Relaxed structures from a DFT study of these cases:
- H2O adsorbed on a full inhibitor layer of pivalic acid (bound by tBuCOOH + OH* → C5H9O2* + H2O; 2.8 per nm²) on amorphous SiO2 with 4.1 OH per nm²
- the reaction C5H9O2* + H2O → tBuCOOH + OH* at a full inhibitor layer of pivalic acid (bound by tBuCOOH + OH* → C5H9O2* + H2O; 2.8 per nm²) on amorphous SiO2 with 4.1 OH per nm²

They can include metastable forms and reference structures, such as a clean host or a free molecule. Learned potentials proposed many of the starting structures, and made any amorphous part.

A slab (C20H46O65Si29), relaxed in r2SCAN+rVV10 with the first 34 atoms held:
160
Lattice="12.0481 0 0 -0.1842 12.0409 0 0 0 30" pbc="T T F"
H 6.495 8.504 6
H 1.397 2.37 6.221
H 5.891 4.253 6.189
H 11.44 11.547 6.235
O 0.269 11.591 6.618
O 0.771 2.226 6.933
O 8.161 3.645 7.092
H 10.633 4.226 7.212
Si 6.606 3.958 7.436
Si 6.571 8.685 7.449
Si 0.771 0.764 7.654
O 7.192 10.182 7.744
H 2.94 4.14 7.884
Si 9.444 3.98 8.027
O 5.941 2.668 8.148
O 7.549 7.546 8.092
O 5.076 8.57 8.086
O 2.237 0.405 8.21
O 6.488 5.182 8.481
O 9.145 0.083 8.704
O 11.695 0.874 8.784
O 9.067 5.368 8.81
O 3.884 10.753 8.875
O 9.703 2.679 8.951
Si 7.654 6.183 8.968
Si 7.948 10.878 9.001
Si 3.326 0.06 9.346
Si 10.2 1.178 9.301
Si 4.285 9.267 9.312
O 8.806 9.659 9.647
O 2.968 8.441 9.835
O 6.863 11.426 10.101
O 5.329 9.28 10.562
O 2.308 11.819 10.685
Si 3.001 4.294 9.33
O 2.99 5.888 9.476
O 4.474 1.163 9.659
Si 5.356 2.519 9.66
O 4.374 3.748 9.989
O 1.793 3.567 10.132
O 7.316 6.458 10.519
Si 2.837 7.024 10.584
O 6.542 2.639 10.772
O 10.336 1.107 10.908
Si 9.189 9.486 11.219
O 1.4 6.788 11.303
O 10.666 10.027 11.493
O 11.74 3.275 11.574
O 4.131 7.032 11.581
Si 1.313 3.305 11.662
O 9.008 7.978 11.743
Si 7.086 11.505 11.701
O 9.044 3.175 11.805
Si 10.462 2.365 11.938
Si 4.978 8.392 11.92
Si 7.594 2.46 11.988
Si 7.68 7.069 11.96
Si 2.008 0.288 12.14
O 7.927 0.88 12.066
O 8.152 10.365 12.107
O 1.978 1.921 12.214
O 0.311 11.83 12.323
O 6.417 7.942 12.519
O 1.747 4.572 12.605
O 5.828 11.331 12.698
Si 1.202 6.1 12.775
Si 11.421 10.626 12.792
O 4.015 9.25 12.886
O 8.04 5.914 13.015
O 2.763 11.598 13.236
O 0.245 9.378 13.332
O 10.752 1.819 13.429
O 11.737 6.081 13.397
O 7.013 2.831 13.464
O 1.953 7.211 13.706
O 10.322 11.248 13.844
Si 3.375 10.285 13.963
H 7.844 10.205 14.179
Si 1.164 8.496 14.334
Si 5.928 11.332 14.349
Si 10.229 0.701 14.456
H 4.817 4.3 14.481
Si 8.515 5.778 14.552
O 8.702 1.087 14.786
Si 7.314 1.923 14.788
O 9.089 4.296 14.76
O 7.182 10.439 14.84
O 6.16 0.808 14.88
Si 11.282 6.542 14.9
O 9.704 6.85 14.899
O 2.303 9.486 14.885
O 4.56 10.737 14.948
H 3.49 4.332 15.243
H 5.396 8.031 15.295
O 4.438 4.168 15.355
O 7.185 6.27 15.397
O 0.099 7.844 15.381
O 0.742 11.97 15.423
O 1.595 4.912 15.472
H 9.292 3.954 15.662
H 4.409 6.663 15.838
O 10.947 0.728 15.936
O 11.557 5.414 16.081
C 0.04 0.05 16.231
O 7.174 2.783 16.168
C 4.933 7.564 16.164
C 0.76 4.979 16.348
H 4.207 8.269 16.576
C 7.028 6.259 16.739
H 7.296 8.911 16.742
H 11.013 9.63 16.82
O 9.193 3.018 17.099
C 8.014 2.77 17.226
C 5.974 7.235 17.232
H 1.452 10.091 17.219
H 9.806 10.804 17.381
H 1.935 2.761 17.457
H 3.089 4.091 17.485
O 7.73 5.583 17.454
H 6.72 0.45 17.634
C 6.767 8.505 17.605
C 10.793 10.382 17.581
C -0.173 11.478 17.619
H 5.322 2.569 17.774
C 1.021 4.704 17.811
C 2.176 3.711 17.941
H 2.315 6.467 17.872
C 1.188 10.868 17.936
H 1.974 11.624 17.906
H 6.066 9.268 17.953
H 11.44 3.285 18.072
H 4.702 5.79 18.229
H 0.624 6.799 18.298
H 8.337 0.393 18.366
H 10.755 0.996 18.404
C 1.436 6.075 18.386
H 7.482 8.294 18.402
C 7.331 0.805 18.466
C 7.359 2.347 18.521
C 11.817 4.2 18.525
H 11.01 4.932 18.49
C 5.299 6.669 18.479
C 5.929 2.881 18.622
H 10.762 9.881 18.552
C 11.685 0.491 18.664
H 5.933 3.97 18.657
H 0.421 1.244 18.761
H 4.633 7.425 18.903
H 1.165 10.43 18.936
H 2.372 3.52 18.998
H 6.034 6.389 19.234
H 6.895 0.427 19.394
H 1.68 5.954 19.444
H 5.475 2.506 19.542
H 11.563 0.005 19.635
H 9.217 2.422 19.649
H 0.011 3.996 19.57
C 8.206 2.827 19.697
H 8.274 3.915 19.696
H 7.745 2.503 20.632

A slab (C20H46O65Si29), relaxed in r2SCAN+rVV10 with the first 34 atoms held:
160
Lattice="12.0481 0 0 -0.1842 12.0409 0 0 0 30" pbc="T T F"
H 6.495 8.504 6
H 1.397 2.37 6.221
H 5.891 4.253 6.189
H 11.44 11.547 6.235
O 0.269 11.591 6.618
O 0.771 2.226 6.933
O 8.161 3.645 7.092
H 10.633 4.226 7.212
Si 6.606 3.958 7.436
Si 6.571 8.685 7.449
Si 0.771 0.764 7.654
O 7.192 10.182 7.744
H 2.94 4.14 7.884
Si 9.444 3.98 8.027
O 5.941 2.668 8.148
O 7.549 7.546 8.092
O 5.076 8.57 8.086
O 2.237 0.405 8.21
O 6.488 5.182 8.481
O 9.145 0.083 8.704
O 11.695 0.874 8.784
O 9.067 5.368 8.81
O 3.884 10.753 8.875
O 9.703 2.679 8.951
Si 7.654 6.183 8.968
Si 7.948 10.878 9.001
Si 3.326 0.06 9.346
Si 10.2 1.178 9.301
Si 4.285 9.267 9.312
O 8.806 9.659 9.647
O 2.968 8.441 9.835
O 6.863 11.426 10.101
O 5.329 9.28 10.562
O 2.308 11.819 10.685
Si 3.004 4.296 9.331
O 2.994 5.89 9.475
O 4.473 1.163 9.659
Si 5.356 2.519 9.659
O 4.377 3.748 9.988
O 1.797 3.574 10.139
O 7.315 6.457 10.519
Si 2.842 7.024 10.586
O 6.545 2.634 10.77
O 10.338 1.105 10.908
Si 9.189 9.484 11.219
O 1.406 6.782 11.309
O 10.666 10.024 11.498
O 11.743 3.273 11.573
O 4.134 7.035 11.582
Si 1.316 3.306 11.668
O 9.008 7.976 11.741
Si 7.089 11.504 11.701
O 9.048 3.176 11.797
Si 10.464 2.365 11.934
Si 4.979 8.393 11.923
Si 7.599 2.46 11.983
Si 7.677 7.07 11.96
Si 2.006 0.287 12.138
O 7.932 0.879 12.067
O 8.154 10.365 12.109
O 1.977 1.92 12.217
O 0.31 11.828 12.324
O 6.421 7.951 12.518
O 1.744 4.566 12.621
O 5.829 11.33 12.695
Si 1.209 6.097 12.782
Si 11.423 10.622 12.795
O 4.018 9.253 12.89
O 8.037 5.92 13.019
O 2.759 11.599 13.235
O 0.247 9.375 13.337
O 10.748 1.822 13.427
O 11.746 6.073 13.409
O 7.03 2.828 13.462
O 1.957 7.209 13.715
O 10.332 11.248 13.855
Si 3.372 10.287 13.963
H 7.83 10.191 14.19
Si 1.167 8.494 14.341
Si 5.923 11.336 14.344
Si 10.239 0.703 14.46
Si 8.498 5.803 14.562
O 8.711 1.081 14.803
Si 7.33 1.919 14.779
O 9.045 4.312 14.792
O 7.174 10.446 14.849
O 6.159 0.816 14.865
Si 11.282 6.543 14.906
O 9.707 6.858 14.891
O 2.302 9.489 14.89
O 4.551 10.757 14.947
O 7.193 6.347 15.406
O 0.102 7.842 15.389
H 5.5 8.204 15.361
O 0.768 12.004 15.444
H 4.771 3.616 15.632
H 3.539 4.533 15.606
O 1.6 4.925 15.59
H 9.252 3.981 15.694
O 4.48 4.509 15.835
H 4.42 6.884 15.832
O 10.962 0.746 15.936
O 11.532 5.419 16.096
C 0.057 0.078 16.242
O 7.125 2.767 16.166
C 4.995 7.732 16.204
C 0.726 5.001 16.426
H 4.314 8.465 16.64
C 6.995 6.272 16.738
H 7.415 8.908 16.841
H 11.034 9.657 16.827
O 9.139 2.985 17.112
C 7.956 2.766 17.237
H 1.473 10.134 17.246
C 6.001 7.291 17.264
O 7.633 5.514 17.432
H 9.819 10.824 17.38
H 1.807 2.792 17.628
C 10.806 10.407 17.587
C -0.166 11.51 17.632
H 6.844 0.389 17.718
H 2.989 4.098 17.717
C 6.87 8.494 17.69
H 5.236 2.306 17.818
C 0.917 4.756 17.907
H 1.977 11.669 17.943
H 2.249 6.49 17.981
C 1.196 10.907 17.962
H 11.307 3.367 18.148
C 2.041 3.741 18.118
H 6.216 9.278 18.08
H 4.652 5.875 18.188
H 0.549 6.872 18.325
H 10.744 1.022 18.401
H 5.734 3.883 18.436
C 7.291 2.373 18.536
H 10.88 5.035 18.486
C 1.339 6.131 18.466
C 5.282 6.716 18.483
H 7.577 8.206 18.47
H 8.409 0.489 18.551
C 7.372 0.831 18.566
C 5.827 2.808 18.583
C 11.675 4.295 18.582
H 10.772 9.906 18.557
C 11.674 0.522 18.672
H 0.404 1.28 18.779
H 4.648 7.487 18.925
H 1.166 10.467 18.961
H 2.163 3.555 19.187
H 5.993 6.374 19.236
H 6.902 0.471 19.483
H 1.534 6.032 19.536
H 11.543 0.036 19.641
H 5.412 2.55 19.56
H 11.87 4.129 19.644
H 9.122 2.651 19.674
C 8.079 2.968 19.701
H 8.052 4.058 19.659
H 7.638 2.639 20.644

A slab (C20H44O64Si29), relaxed in r2SCAN+rVV10 with the first 34 atoms held:
157
Lattice="12.0481 0 0 -0.1842 12.0409 0 0 0 30" pbc="T T F"
H 6.495 8.504 6
H 1.397 2.37 6.221
H 5.891 4.253 6.189
H 11.44 11.547 6.235
O 0.269 11.591 6.618
O 0.771 2.226 6.933
O 8.161 3.645 7.092
H 10.633 4.226 7.212
Si 6.606 3.958 7.436
Si 6.571 8.685 7.449
Si 0.771 0.764 7.654
O 7.192 10.182 7.744
H 2.94 4.14 7.884
Si 9.444 3.98 8.027
O 5.941 2.668 8.148
O 7.549 7.546 8.092
O 5.076 8.57 8.086
O 2.237 0.405 8.21
O 6.488 5.182 8.481
O 9.145 0.083 8.704
O 11.695 0.874 8.784
O 9.067 5.368 8.81
O 3.884 10.753 8.875
O 9.703 2.679 8.951
Si 7.654 6.183 8.968
Si 7.948 10.878 9.001
Si 3.326 0.06 9.346
Si 10.2 1.178 9.301
Si 4.285 9.267 9.312
O 8.806 9.659 9.647
O 2.968 8.441 9.835
O 6.863 11.426 10.101
O 5.329 9.28 10.562
O 2.308 11.819 10.685
Si 3.007 4.297 9.328
O 3.015 5.892 9.458
O 4.475 1.16 9.659
Si 5.354 2.516 9.656
O 4.375 3.743 9.991
O 1.793 3.583 10.134
O 7.331 6.449 10.526
Si 2.855 7.018 10.576
O 6.551 2.622 10.758
O 10.336 1.11 10.911
Si 9.193 9.485 11.218
O 1.418 6.761 11.29
O 10.66 10.053 11.499
O 11.745 3.275 11.582
O 4.149 7.028 11.568
Si 1.32 3.313 11.665
O 9.024 7.976 11.741
Si 7.09 11.498 11.7
O 9.042 3.177 11.801
Si 10.462 2.371 11.937
Si 4.984 8.387 11.92
Si 7.593 2.457 11.979
Si 7.684 7.078 11.964
Si 2.012 0.293 12.139
O 7.924 0.874 12.089
O 8.157 10.363 12.109
O 1.977 1.922 12.208
O 0.321 11.826 12.357
O 6.441 7.984 12.502
O 1.76 4.564 12.618
O 5.829 11.305 12.689
Si 1.236 6.099 12.776
Si 11.398 10.642 12.811
O 4.009 9.248 12.875
O 8.03 5.95 13.056
O 2.787 11.621 13.23
O 10.731 1.835 13.439
O 7.006 2.84 13.447
O 11.774 6.062 13.405
O 0.176 9.378 13.379
O 1.963 7.254 13.67
Si 3.374 10.289 13.942
O 10.299 11.282 13.861
H 7.836 10.168 14.198
Si 1.155 8.502 14.331
Si 5.927 11.312 14.334
Si 10.205 0.732 14.477
Si 8.536 5.794 14.576
O 5.431 6.243 14.623
O 6.146 0.796 14.845
Si 7.275 1.938 14.768
O 9.083 4.295 14.811
O 8.693 1.16 14.857
Si 11.325 6.517 14.908
O 9.752 6.842 14.889
O 2.274 9.528 14.859
O 7.193 10.453 14.858
O 4.564 10.712 14.942
O 0.141 7.813 15.406
O 0.93 0.02 15.452
O 1.653 5.045 15.508
C 6.072 6.453 15.613
O 7.409 6.203 15.697
H 9.162 4.045 15.757
O 10.922 0.744 15.965
O 7.018 2.821 16.123
O 11.563 5.364 16.08
H 4.154 8.385 16.064
C 0.023 0.062 16.241
H 3.48 6.764 16.233
C 0.766 4.902 16.316
H 10.988 9.606 16.615
C 4.121 7.509 16.707
H 6.531 8.897 16.801
C 5.527 6.97 16.936
H 1.635 2.35 16.951
H 2.919 3.539 17.136
H 1.435 10.032 17.099
H 7.077 0.174 17.209
C 7.702 2.839 17.284
H 9.775 10.715 17.276
O 8.74 3.454 17.379
C 10.764 10.285 17.439
H 5.148 1.787 17.461
H 4.869 4.971 17.476
C 6.433 8.068 17.504
H 11.238 3.018 17.631
C 1.996 3.168 17.579
C 11.84 11.379 17.577
C 0.957 4.285 17.689
H 7.43 7.687 17.727
H 3.681 7.812 17.661
C 5.494 5.766 17.888
C 1.155 10.754 17.863
H 1.935 11.517 17.896
H 8.618 0.484 18.021
C 7.535 0.561 18.119
H 6.499 5.374 18.058
H 2.457 5.787 18.188
C 11.693 3.774 18.271
C 7.1 2.013 18.405
C 5.572 2.085 18.419
H 10.969 4.577 18.394
H 5.991 8.451 18.427
H 10.738 9.698 18.36
H 10.715 0.824 18.499
H 2.215 2.773 18.574
C 1.505 5.423 18.57
H 0.804 6.259 18.614
C 11.644 0.295 18.709
H 5.222 3.09 18.659
H 5.074 6.071 18.85
H 1.122 10.248 18.83
H 0.379 1.034 18.876
H 7.033 11.971 18.952
H 5.195 1.405 19.187
H 11.882 3.327 19.25
H 1.654 5.046 19.585
H 11.332 11.761 19.629
H 8.77 2.394 19.742
C 7.683 2.475 19.739
H 7.422 3.516 19.941
H 7.282 1.857 20.543

A slab (C15H36O63Si29), relaxed in r2SCAN+rVV10 with the first 34 atoms held:
143
Lattice="12.0481 0 0 -0.1842 12.0409 0 0 0 30" pbc="T T F"
H 6.495 8.504 6
H 1.397 2.37 6.221
H 5.891 4.253 6.189
H 11.44 11.547 6.235
O 0.269 11.591 6.618
O 0.771 2.226 6.933
O 8.161 3.645 7.092
H 10.633 4.226 7.212
Si 6.606 3.958 7.436
Si 6.571 8.685 7.449
Si 0.771 0.764 7.654
O 7.192 10.182 7.744
H 2.94 4.14 7.884
Si 9.444 3.98 8.027
O 5.941 2.668 8.148
O 7.549 7.546 8.092
O 5.076 8.57 8.086
O 2.237 0.405 8.21
O 6.488 5.182 8.481
O 9.145 0.083 8.704
O 11.695 0.874 8.784
O 9.067 5.368 8.81
O 3.884 10.753 8.875
O 9.703 2.679 8.951
Si 7.654 6.183 8.968
Si 7.948 10.878 9.001
Si 3.326 0.06 9.346
Si 10.2 1.178 9.301
Si 4.285 9.267 9.312
O 8.806 9.659 9.647
O 2.968 8.441 9.835
O 6.863 11.426 10.101
O 5.329 9.28 10.562
O 2.308 11.819 10.685
Si 3.008 4.3 9.332
O 3.002 5.894 9.477
O 4.473 1.163 9.657
Si 5.356 2.517 9.659
O 4.38 3.749 9.988
O 1.8 3.59 10.15
O 7.306 6.462 10.515
Si 2.842 7.026 10.589
O 6.543 2.623 10.773
O 10.342 1.105 10.906
Si 9.182 9.474 11.219
O 1.41 6.785 11.318
O 10.657 10.022 11.489
O 11.746 3.28 11.573
O 4.132 7.039 11.588
Si 1.318 3.316 11.677
O 9.004 7.965 11.745
Si 7.089 11.498 11.705
O 9.051 3.171 11.775
Si 10.47 2.367 11.93
Si 4.977 8.399 11.925
Si 7.61 2.448 11.973
Si 7.669 7.063 11.96
Si 2.004 0.297 12.133
O 7.945 0.868 12.069
O 8.143 10.348 12.109
O 1.983 1.928 12.215
O 0.303 11.842 12.285
O 6.416 7.949 12.523
O 1.738 4.573 12.64
O 5.838 11.34 12.716
Si 1.208 6.106 12.793
Si 11.432 10.63 12.768
O 4.021 9.254 12.9
O 7.992 5.896 13.011
O 2.764 11.601 13.22
O 0.288 9.394 13.28
O 10.755 1.811 13.417
O 11.745 6.09 13.416
O 7.056 2.814 13.461
O 1.955 7.219 13.729
O 10.356 11.239 13.853
Si 3.372 10.299 13.962
H 7.787 10.095 14.213
Si 1.161 8.517 14.322
Si 5.935 11.33 14.369
Si 10.268 0.692 14.456
Si 8.56 5.695 14.514
O 9.31 4.26 14.555
O 8.748 1.083 14.833
Si 7.362 1.908 14.779
O 6.2 0.807 14.913
Si 11.252 6.581 14.896
O 9.668 6.853 14.857
O 2.289 9.515 14.894
O 7.176 10.434 14.875
O 4.547 10.765 14.954
O 1.013 0.246 15.202
O 0.055 7.903 15.348
H 9.507 3.904 15.445
H 6.56 5.421 15.453
O 7.387 5.878 15.622
O 1.618 5.048 15.769
O 11.01 0.753 15.933
C 0.237 0.341 16.121
O 7.169 2.859 16.105
O 11.506 5.517 16.134
C 0.721 5.227 16.553
O 9.164 3.224 17.06
H 0.26 9.868 17.052
H 2.348 11.27 17.077
C 7.967 3.084 17.169
H 2.486 0.916 17.587
H 5.347 3.83 17.569
H 10.752 10.554 17.552
C 0.355 11.992 17.556
C 11.829 10.573 17.731
C 1.868 11.97 17.761
H 5.959 1.416 17.913
H 2.06 7.092 17.912
H 2.981 4.762 17.965
H 6.409 5.131 18.14
C 0.875 5.259 18.062
H 0.321 7.374 18.102
H 1.936 3.362 18.186
H 10.833 0.927 18.406
H 0.244 1.918 18.43
H 11.318 3.824 18.444
C 6.042 4.126 18.354
C 1.153 6.736 18.405
C 11.914 0.902 18.545
C 7.2 3.126 18.474
C 2.078 4.408 18.461
H 10.828 5.501 18.58
C 6.641 1.712 18.711
H 7.444 0.974 18.775
C 11.647 4.808 18.773
H -0.034 10.24 18.755
H 2.092 11.669 18.786
H 5.497 4.151 19.3
H 8.556 4.522 19.432
H 2.225 4.463 19.542
H 1.285 6.83 19.485
H 0.083 0.575 19.564
C 8.143 3.527 19.603
H 6.093 1.7 19.656
H 8.976 2.829 19.688
H 11.826 4.775 19.851
H 7.596 3.535 20.547
